Relaxed structures: amorphous As29Ge23Se39Te9

A learned potential made each cell by melting and quenching, and DFT then relaxed it at 0 K.

A cell of the glass, with its volume free (As28Ge22Se38Te9), relaxed in r2SCAN+rVV10:
97
Lattice="14.1628 0 0 0 14.1628 0 0 0 14.1628" pbc="T T T"
Ge 6.676 4.32 0.209
Se 9.08 9.057 0.256
Se 13.143 9.362 0.272
As 5.528 9.807 0.679
As 0.517 6.25 0.917
Se 7.315 2.209 1.151
As 11.159 6.692 1.202
Se 0.936 12.413 1.452
Ge 5.121 1.362 1.599
As 0.248 3.829 1.581
Ge 9.777 11.966 1.626
Se 11.448 13.74 1.586
As 10.822 4.269 1.737
Te 6.265 6.247 1.939
Ge 0.034 10.318 2.152
Se 3.707 3.18 2.256
Se 2.15 9.027 2.355
As 13.105 6.877 2.777
As 3.536 10.906 3.278
As 12.749 4.46 3.372
Se 10.838 9.777 3.393
Se 2.669 5.868 3.657
Se 8.626 12.862 3.681
Ge 0.658 13.116 3.695
Te 4.84 14.024 3.725
Se 0.701 1.264 4.015
Ge 3.026 1.757 4.038
Se 8.843 2.941 4.197
As 12.991 10.222 4.389
As 2.226 8.024 4.66
As 4.506 9.065 4.745
As 6.548 2.799 4.838
Se 12.804 12.597 4.777
Ge 9.433 11.056 4.942
Se 2.11 11.757 5.018
As 6.257 5.227 5.357
Ge 3.788 5.02 5.594
Se 7.818 9.438 5.573
Se 10.178 5.954 5.857
Se 2.982 2.851 6.152
Ge 9.75 3.656 6.265
Se 13.849 5.562 6.3
Se 11.757 2.377 6.491
Se 10.574 11.802 6.861
As 5.366 12.132 6.907
As 4.025 10.062 6.969
Te 6.754 1.542 7.11
Se 3.294 6.619 7.341
Se 0.666 9.221 7.378
As 7.367 10.693 7.588
Ge 12.848 3.996 7.826
Ge 0.915 6.884 7.815
Te 6.858 5.408 7.893
Se 11.755 8.399 7.947
As 8.315 3.25 8.243
As 10.123 6.692 8.165
As 5.817 8.832 8.158
Ge 10.003 10.034 8.586
Se 0.322 2.657 8.9
Te 12.861 13.414 9.119
As 3.746 3.877 9.3
Se 11.267 4.885 9.361
Ge 1.232 10.043 9.548
Te 4.805 12.527 9.452
Te 1.393 12.645 9.553
Se 8.96 13.275 9.802
Se 0.464 6.432 10.096
Se 3.515 1.651 10.233
Ge 1.499 4.298 10.229
Ge 5.07 9.99 10.204
Ge 11.001 11.885 10.168
As 3.035 8.619 10.498
Te 5.325 5.199 10.914
Se 8.216 7.964 10.875
Se 13.454 9.524 10.883
As 7.4 10.221 11.004
Se 7.06 1.861 11.27
Ge 8.463 0.021 11.909
Ge 13.117 2.501 11.864
Ge 4.854 1.917 12.183
Se 1.141 3.675 12.481
Se 11.162 11.704 12.566
Se 10.216 1.395 12.686
As 0.397 10.5 12.763
As 2.365 8.885 12.869
Se 13.92 0.481 13.015
Se 8.619 5.111 13.146
As 4.468 4.166 13.167
Ge 7.882 7.39 13.162
Ge 7.44 10.536 13.441
Se 3.786 10.751 13.438
Ge 11.744 13.855 13.417
As 12.757 6.153 13.469
Te 4.027 0.085 13.795
As 5.497 7.498 13.918
Se 7.733 12.882 13.883
As 12.534 3.775 14.128

A cell of the glass, with its volume free (As30Ge24Se40Te9), relaxed in r2SCAN+rVV10:
103
Lattice="14.3884 0 0 0 14.3884 0 0 0 14.3884" pbc="T T T"
Ge 3.573 9.19 0.012
As 3.603 0.76 0.068
Te 9.543 7.356 0.1
As 1.434 1.948 0.387
Ge 6.534 11.104 0.38
Ge 9.563 3.304 0.924
Se 7.452 4.44 0.886
Se 4.205 11.307 0.877
As 2.21 4.231 1.021
As 13.365 6.6 1.049
As 0.451 8.525 1.401
As 13.199 10.368 1.56
Se 5.038 1.877 1.656
Te 4.193 7.217 1.663
Se 0.802 11.799 1.701
Te 9.207 0.98 1.947
Se 11.261 4.324 2.237
Se 9.776 11.449 2.21
Ge 10.041 6.335 2.473
As 0.414 3.968 2.747
As 7.381 11.403 2.664
As 1.147 1.596 2.83
Ge 7.15 4.155 3.222
Se 7.466 9.05 3.347
Ge 3.524 1.554 3.46
Se 11.428 7.965 3.486
Se 12.589 13.992 3.476
Se 3.606 13.58 3.684
As 4.776 4.637 3.805
Ge 9.725 9.659 3.785
As 7.587 1.758 3.894
Ge 14.281 12.323 3.871
Ge 3.442 7.853 4.127
Se 8.448 5.939 4.195
Se 3.714 10.224 4.181
Se 13.475 10.259 4.443
Te 0.966 7.329 4.73
As 1.533 4.785 4.811
Ge 1.826 13.018 5.186
Se 4.533 2.732 5.293
As 5.248 6.548 5.376
Ge 12.951 0.643 5.564
As 7.57 13.057 5.577
Se 8.822 2.423 5.807
Se 12.276 2.906 5.814
Se 10.223 10.233 6.017
As 2.615 10.852 6.24
Se 0.822 0.456 6.41
Ge 14.048 4.425 6.4
Se 12.547 6.261 6.792
Se 5.6 13.74 6.785
Se 11.261 13.822 6.888
Ge 8.738 0.354 7.106
Ge 8.367 11.287 7.102
Se 4.192 5.617 7.318
Se 6.402 9.907 7.361
Ge 4.714 11.59 7.369
Se 9.136 7.609 7.98
As 7.906 5.535 8.305
Se 0.864 3.947 8.402
Te 1.796 8.118 8.669
Se 0.073 11.76 8.841
As 11.718 0.698 8.942
As 5.619 2.187 8.925
Se 9.781 11.318 9.043
As 5.665 6.412 9.103
Ge 12.993 6.664 9.107
Se 2.145 0.7 9.266
Te 9.69 2.23 9.537
Se 3.765 11.523 9.558
Se 12.446 8.895 9.668
As 0.827 5.888 9.822
As 7.146 13.181 9.791
As 9.14 6.658 10.131
Se 11.259 5.215 10.162
As 0.29 9.715 10.205
Ge 5.462 4.248 10.331
Ge 4.204 0.784 10.404
Ge 7.387 1.174 10.35
As 11.559 13.089 10.445
Ge 0.985 13.356 10.406
As 5.02 12.924 11.029
Te 8.428 9.837 11.549
Te 13.436 0.318 11.593
Se 7.366 4.255 11.77
Ge 8.241 12.422 11.816
Se 3.668 4.197 11.943
Se 10.155 13.751 12.254
Se 13.98 3.986 12.438
Se 4.816 8.857 12.406
Ge 4.457 2.008 12.498
Se 1.545 7.172 12.46
Ge 11.827 4.963 12.632
Te 2.108 12.604 12.61
As 6.999 2.052 12.66
Se 10.393 3.079 13.082
As 11.976 7.28 13.518
As 6.919 8.99 13.549
Se 12.83 11.197 13.462
As 1.252 9.264 13.58
As 14.119 13.124 13.834
Se 7.136 13.198 13.79
Ge 0.64 5.52 13.965

A cell of the glass, with its volume free (As28Ge22Se38Te9), relaxed in r2SCAN+rVV10:
97
Lattice="14.271 0 0 0 14.271 0 0 0 14.271" pbc="T T T"
Se 12.662 6.835 0.316
Se 1.028 10.308 0.427
Se 2.007 6.396 0.835
Se 10.664 13.755 0.834
Se 10.141 2.929 0.859
Ge 10.773 8.144 0.945
Se 5.461 7.833 1.078
Se 7.534 11.092 1.207
Ge 7.819 3.109 1.385
As 11.435 11.639 1.733
Se 13.417 2.497 1.841
Se 7.08 1.01 2.257
Ge 6.022 9.781 2.438
Ge 11.847 0.742 2.508
As 10.574 4.635 2.549
Se 4.027 11.029 2.552
Ge 3.354 7.096 2.661
Ge 9.332 10.812 2.817
Se 8.143 4.939 2.877
Se 13.441 9.13 2.94
As 9.423 8.352 2.997
Se 3.907 3.403 3.428
As 5.207 5.392 3.439
As 2.681 9.342 3.574
Se 13.258 13.602 3.859
Ge 5.712 1.901 3.959
As 10.277 1.225 4.303
Se 1.449 6.199 4.448
As 6.318 8.398 4.449
As 8.267 11.972 4.73
As 10.726 3.569 4.818
Ge 14 7.945 4.816
Se 4.627 14.245 4.764
Se 11.943 10.632 4.911
Ge 10.728 8.58 5.045
Te 13.288 3.107 5.26
As 4.101 8.953 5.55
Se 12.12 6.697 5.579
As 12.305 0.643 5.663
Se 7.073 2.815 5.68
Ge 6.263 5.098 5.858
As 7.209 10.094 5.976
As 3.151 6.679 6.1
Te 8.639 6.197 6.405
Te 10.233 11.946 6.495
Te 0.551 9.531 6.71
As 4.339 0.95 6.94
Se 2.091 1.976 6.891
As 9.136 8.827 6.91
Se 14.104 12.974 7.73
As 1.577 7.416 7.822
Se 3.51 13.111 7.797
Se 5.08 4.934 7.957
Ge 1.595 0.162 8.339
Se 8.782 3.091 8.447
As 7.666 11.502 8.895
As 10.402 6.626 9.025
Se 3.442 8.432 8.953
Se 7.515 13.883 9.116
Se 11.166 0.514 9.228
Ge 6.766 3.985 9.407
Se 11.873 10.81 9.419
As 8.155 7.471 9.637
Ge 12.727 13.007 9.693
As 9.975 4.407 10.131
Se 2.514 4.76 10.217
Se 5.328 2.296 10.315
As 13.991 2.641 10.328
Ge 9.634 10.872 10.348
As 1.604 1.04 10.629
Ge 9.294 0.048 10.671
Ge 2.949 7.036 10.802
Te 5.983 10.712 10.778
Ge 4.885 13.227 10.752
As 7.899 5.427 11.076
As 11.43 7.757 11.085
Te 2.373 11.616 11.128
Ge 0.375 13.328 11.343
As 9.202 8.756 11.552
As 0.716 4.397 11.779
Se 1.04 7.931 11.865
Se 12.524 2.037 12.136
Se 4.918 6.972 12.125
Se 9.702 12.501 12.086
Se 8.799 1.842 12.17
Ge 6.399 1.704 12.37
As 11.298 5.9 12.779
Se 5.549 13.945 13.124
Se 1.806 2.964 13.434
As 4.563 8.967 13.406
Ge 14.075 1.802 13.942
Te 6.054 3.792 13.906
Ge 2.162 8.43 13.884
Ge 2.595 12.088 13.902
Te 9.06 6.556 13.982
Te 0.051 13.422 13.959
Se 11.145 10.219 14.059

A cell of the glass, with its volume free (As30Ge24Se40Te9), relaxed in r2SCAN+rVV10:
103
Lattice="14.4059 0 0 0 14.4059 0 0 0 14.4059" pbc="T T T"
Se 4.043 12.733 0.007
Te 9.172 8.571 0.319
Se 11.702 5.378 0.488
Ge 3.065 8.357 0.45
Ge 9.493 6.03 0.636
As 6.241 7.264 0.659
Ge 5.711 14.226 0.747
Ge 7.391 3.278 1.318
Se 7.623 12.924 1.286
Se 9.658 2.136 1.352
Se 4.089 6.405 1.408
Se 13.642 2.51 1.651
Ge 13.337 0.167 1.771
Se 1.039 13.489 1.844
Se 2.061 9.811 1.987
Ge 1.57 3.013 2.055
Te 12.695 10.536 2.082
Se 1.03 5.362 2.212
Ge 0.071 8.431 2.461
Se 4.723 0.969 2.563
Ge 11.07 4.095 2.554
Se 8.645 5.324 2.74
As 8.214 14.123 3.312
As 10.695 9.556 3.65
Se 6.902 8.766 3.701
Se 12.317 14.206 3.9
As 8.881 11.924 4.092
Te 11.254 7.079 4.226
Ge 5.925 14.083 4.175
As 4.546 4.159 4.347
Se 4.84 11.991 4.264
Ge 13.061 11.979 4.287
As 2.468 2.675 4.403
As 6.659 2.822 4.598
Ge 1.292 4.871 4.568
As 0.697 8.341 4.927
Ge 6.815 10.83 4.895
Se 0.923 11.992 5.005
As 6.26 7.101 5.284
Se 13.619 4.68 5.689
Se 9.991 2.865 5.758
Se 2.459 6.58 5.771
As 11.646 10.582 5.773
Ge 13.259 7.048 5.86
Se 6.073 1.025 6.119
Se 9.974 12.318 6.172
Ge 7.995 4.095 6.337
As 8.377 6.584 6.538
As 0.499 10.208 6.565
Te 4.265 4.764 6.886
Se 6.878 10.538 7.238
Ge 5.794 8.418 7.332
Se 13.05 1.696 7.483
Te 2.715 2.456 7.717
Ge 10.832 2.427 7.946
As 2.686 10.639 7.856
Se 12.82 7.624 8.125
Se 6.919 3.261 8.261
As 3.524 8.333 8.277
Se 12.616 12.497 8.345
Se 7.202 6.983 8.64
Se 1.303 14.215 8.561
Se 10.712 4.625 8.939
Se 9.839 0.583 9.016
As 10.416 9.945 9.108
As 13.192 5.475 9.197
As 13.441 0.201 9.322
Se 6.258 0.253 9.513
As 8.674 11.646 9.703
Se 1.699 5.857 9.933
Te 1.148 10.392 9.943
Ge 2.517 3.633 10.057
Se 4.728 11.91 10.274
As 7.93 3.835 10.367
As 12.134 11.263 10.361
Ge 8.104 1.418 10.506
As 4.535 8.565 10.544
Ge 2.296 0.358 10.75
Se 4.809 3.748 10.804
As 9.717 8.314 10.906
Se 0.911 2.348 11.184
As 10.301 12.687 11.309
Se 12.686 6.182 11.364
Ge 4.8 14.123 11.406
Ge 10.556 4.695 11.497
As 7.895 9.994 11.451
As 3.274 10.475 11.512
Ge 3.114 6.824 11.628
Se 11.772 2.586 12.135
Se 1.034 13.354 12.339
As 8.392 0.176 12.636
As 4.392 5.009 12.829
As 6.529 6.307 12.787
As 11.004 9.115 12.892
As 9.472 11.114 13.042
Se 1.512 7.772 13.15
Ge 10.391 1.34 13.553
Se 6.512 1.497 13.602
Se 8.11 4.573 13.574
Te 5.279 9.47 14.032
Te 11.875 13.68 14.219
Ge 2.136 14.209 14.248
Te 2.888 2.355 14.3

A cell of the glass, with its volume free (As28Ge22Se38Te9), relaxed in r2SCAN+rVV10:
97
Lattice="14.1003 0 0 0 14.1003 0 0 0 14.1003" pbc="T T T"
As 11.569 5.621 0.006
Se 2.924 1.561 0.201
Ge 13.975 4.992 0.244
Se 1.652 6.635 0.366
Se 8.508 10.707 0.557
As 5.729 2.789 0.687
Ge 14.006 9.951 0.652
Ge 7.221 8.809 1.217
Ge 9.398 2.36 1.365
Se 7.686 4.02 1.381
Se 4.935 9.224 1.778
Se 8.48 0.21 1.85
As 12.981 8.037 1.89
Te 5.096 12.78 1.968
Ge 6.243 0.968 2.279
Se 4.301 4.628 2.38
Se 0.138 4.166 2.475
Ge 2.036 5.624 2.525
Te 1.765 10.955 2.512
Se 11.123 9.368 2.628
As 0.323 0.313 2.731
As 11.874 0.248 2.88
Te 11.2 2.759 3.205
Se 7.928 8.152 3.358
Ge 0.478 8.823 3.657
Se 1.7 1.771 4.083
As 5.688 8.786 4.065
Se 2.078 7.16 4.328
As 0.807 12.589 4.375
Se 5.934 1.634 4.53
Ge 5.145 3.899 4.505
As 8.534 11.182 4.81
Ge 11.333 8.727 4.922
As 2.846 13.915 4.898
Se 11.634 13.125 4.961
Se 6.951 5.32 5.093
As 6.061 11.118 5.129
Te 11.321 6.143 5.274
Se 13.452 9.587 5.62
As 9.365 13.345 5.774
Se 13.962 3.926 5.949
Se 3.537 4.026 6.238
Te 9.376 9.354 6.5
Se 9.072 2.624 6.711
As 13.458 6.131 6.784
Se 4.377 8.098 6.986
Ge 1.961 13.892 7.192
Ge 5.508 10.158 7.363
Te 1.898 11.276 7.42
As 6.573 5.629 7.462
Se 13.901 0.639 7.573
As 5.311 3.497 7.823
Ge 10.177 12.469 7.963
As 0.362 2.913 8.085
Ge 8.577 4.423 8.237
Se 12.368 11.572 8.294
Se 6.834 13.696 8.34
Se 3.639 0.799 8.582
Ge 8.532 1.31 8.612
As 4.042 11.418 8.895
Ge 12.308 5.468 8.955
Se 7.238 9.722 9.032
Se 12.324 3.115 9.13
As 10.005 6.265 9.062
Se 2.369 5.938 9.307
Ge 4.111 7.603 9.299
Ge 8.186 11.897 9.258
Se 10.474 0.274 9.407
Te 13.745 8.579 9.397
Ge 3.839 4.089 9.786
Se 7.883 3.028 10.108
As 2.515 2.011 10.307
As 11.997 10.288 10.297
As 6.213 6.868 10.409
Se 3.537 9.657 10.426
As 13.401 6.473 10.952
As 0.653 13.485 11.39
As 9.587 5.842 11.465
Se 8.764 12.338 11.547
Se 12.626 0.419 11.868
Te 5.241 4.889 11.869
Ge 13.64 11.348 11.954
Se 3.817 12.688 12.116
Ge 3.912 0.997 12.197
As 11.199 4.039 12.232
As 11.443 7.309 12.26
Ge 5.309 7.773 12.586
Te 6.584 1.108 12.695
Se 0.369 3.366 12.672
Se 0.926 9.492 12.653
As 7.175 10.935 12.695
Se 10.057 2.107 13.163
Ge 5.744 12.792 13.532
Se 7.48 7.253 13.585
As 13.488 1.467 13.85
As 1.253 13.87 13.882
Se 12.492 11.663 14.072

A cell of the glass, with its volume free (As30Ge24Se40Te9), relaxed in r2SCAN+rVV10:
103
Lattice="14.5428 0 0 0 14.5428 0 0 0 14.5428" pbc="T T T"
Se 11.895 7.946 0.208
Se 4.837 3.696 0.366
Se 8.927 13.399 0.366
As 2.14 5.198 0.533
Ge 8.475 1.172 0.759
Ge 3.388 7.314 0.789
Te 8.164 8.142 0.847
As 13.823 3.53 0.883
As 14.369 5.962 0.851
Ge 3.463 11.223 0.904
Se 13.83 14.27 1.462
Se 5.761 11.456 1.593
Se 10.755 10.859 1.747
As 0.364 12.128 1.694
Se 10.187 5.244 2.323
Se 5.241 6.902 2.286
Se 2.229 8.778 2.324
Ge 11.619 8.753 2.434
Te 6.361 0.721 2.544
Ge 5.227 3.155 2.647
Se 2.518 12.756 2.55
Ge 12.287 4.196 2.693
Ge 9.796 1.522 2.888
Se 1.753 1.762 3.318
As 7.219 4.273 3.55
Te 14.17 5.814 3.498
Se 9.779 13.744 3.512
As 9.995 7.253 3.65
As 3.082 3.739 3.778
As 13.621 9.137 3.821
Ge 3.864 7.967 3.935
Te 13.646 11.744 3.963
As 11.901 2.19 4.052
As 7.912 2.019 4.398
Se 4.994 9.757 5.022
As 2.68 0.739 5.299
As 10.03 9.807 5.292
As 11.647 6.685 5.441
As 11.329 13.812 5.37
Se 6.218 5.049 5.602
Ge 4.334 13.166 5.651
Se 10.504 3.135 5.783
As 2.862 6.637 5.789
As 12.327 9.012 5.926
Se 7.602 12.526 6.036
As 3.246 3.005 6.166
Se 1.465 8.477 6.271
Ge 9.932 11.993 6.425
Se 14.21 2.701 6.469
As 5.694 2.796 6.561
Ge 3.343 9.88 6.752
Ge 0.737 0.579 6.88
Ge 10.483 1.05 7.084
Se 8.878 8.709 7.103
Se 2.707 12.07 7.142
Se 13.861 13.307 7.155
As 10.129 6.693 7.373
Se 4.69 0.225 7.628
As 4.726 6.932 7.577
Se 8.314 1.21 8.127
Ge 7.763 13.4 8.253
Se 12.062 7.275 8.716
Ge 13.925 2.538 8.831
Se 4.16 8.924 8.764
Ge 5.54 3.773 8.862
Se 7.601 4.978 8.923
Te 9.875 12.094 9.046
Se 1.506 1.246 9.136
Se 3.719 5.326 9.085
As 5.469 13.146 9.183
Te 11.723 1.348 9.431
Se 14.082 10.437 9.408
Ge 13.101 12.759 9.56
As 11.848 5.145 9.785
Se 14.202 4.602 9.923
Ge 0.714 13.789 10.627
Se 5.024 2.449 10.794
Ge 5.916 0.245 10.968
Ge 8.162 5.168 11.237
Se 9.478 7.168 11.372
Se 8.262 14.383 11.387
Ge 0.216 10.611 11.642
As 2.044 7.429 11.844
Te 2.391 12.031 11.799
As 9.469 3.197 11.915
As 11.612 6.299 11.98
Se 0.519 0.87 12.423
Se 6.218 5.622 12.503
Se 7.394 10.765 12.523
Se 1.768 5.201 12.706
Te 12.671 11.933 12.739
Se 0.193 8.588 12.915
Ge 7.401 12.996 13.143
As 12.732 3.205 13.228
Se 3.911 8.334 13.236
As 7.572 2.458 13.336
Te 5.027 14.059 13.332
As 10.703 4.594 13.528
Se 11.504 1.176 13.708
Ge 13.416 14.245 13.674
As 10.085 9.535 14.327
As 7.057 4.583 14.515
Ge 6.173 9.672 14.455
